Relaxed crystal structures

ThOF2 (I41/amd), relaxed in r2SCAN+rVV10:
{"group": "I4_1/amd", "origin": 1, "cell": {"a": 3.996, "c": 28.063}, "sites": [["Th", "8e", 0, 0, 0.2], ["O", "4a", 0, 0, 0], ["O", "4b", 0, 0, 0.5], ["F", "8e", 0, 0, 0.0939], ["F", "8e", 0, 0, 0.5913]]}

LiThNF2 (I41/amd), relaxed in r2SCAN+rVV10:
{"group": "I4_1/amd", "origin": 1, "cell": {"a": 4.012, "c": 32.713}, "sites": [["Th", "8e", 0, 0, 0.2133], ["N", "4a", 0, 0, 0], ["N", "4b", 0, 0, 0.5], ["F", "8e", 0, 0, 0.0869], ["F", "8e", 0, 0, 0.5914], ["Li", "8e", 0, 0, 0.6488]]}

Th2NF5 (I41/amd), relaxed in r2SCAN+rVV10:
{"group": "I4_1/amd", "origin": 1, "cell": {"a": 4.065, "c": 27.567}, "sites": [["Th", "8e", 0, 0, 0.1978], ["N", "4a", 0, 0, 0], ["F", "4b", 0, 0, 0.5], ["F", "8e", 0, 0, 0.0987], ["F", "8e", 0, 0, 0.5898]]}

Bi2ThO4F2 (I41/amd), relaxed in r2SCAN+rVV10:
{"group": "I4_1/amd", "origin": 1, "cell": {"a": 3.82, "c": 35.617}, "sites": [["Th", "4a", 0, 0, 0], ["O", "8e", 0, 0, 0.2103], ["O", "8e", 0, 0, 0.71], ["Bi", "8e", 0, 0, 0.5754], ["F", "8e", 0, 0, 0.0974]]}

Bi2ThO4F2 (I4/mmm), relaxed in r2SCAN+rVV10:
{"group": "I4/mmm", "cell": {"a": 3.885, "c": 17.439}, "sites": [["Th", "2a", 0, 0, 0], ["O", "8g", 0, 0.5, 0.0804], ["Bi", "4e", 0, 0, 0.3486], ["F", "4e", 0, 0, 0.2048]]}

ThHfO4 (I41/amd), relaxed in r2SCAN+rVV10:
{"group": "I4_1/amd", "origin": 2, "cell": {"a": 5.342, "c": 10.585}, "sites": [["Th", "4a", 0, 0.75, 0.125], ["Hf", "4b", 0, 0.25, 0.375], ["O", "16f", 0.2714, 0, 0]]}
